Relaxed crystal structures

MgSiAsP (I212121), relaxed in r2SCANh:
{"group": "I2_12_12_1", "cell": {"a": 5.77, "b": 5.844, "c": 10.42}, "sites": [["Mg", "4c", 0, 0.25, 0.1174], ["Si", "4c", 0, 0.25, 0.621], ["As", "4a", 0.2843, 0, 0.25], ["P", "4b", 0.25, 0.5454, 0]]}
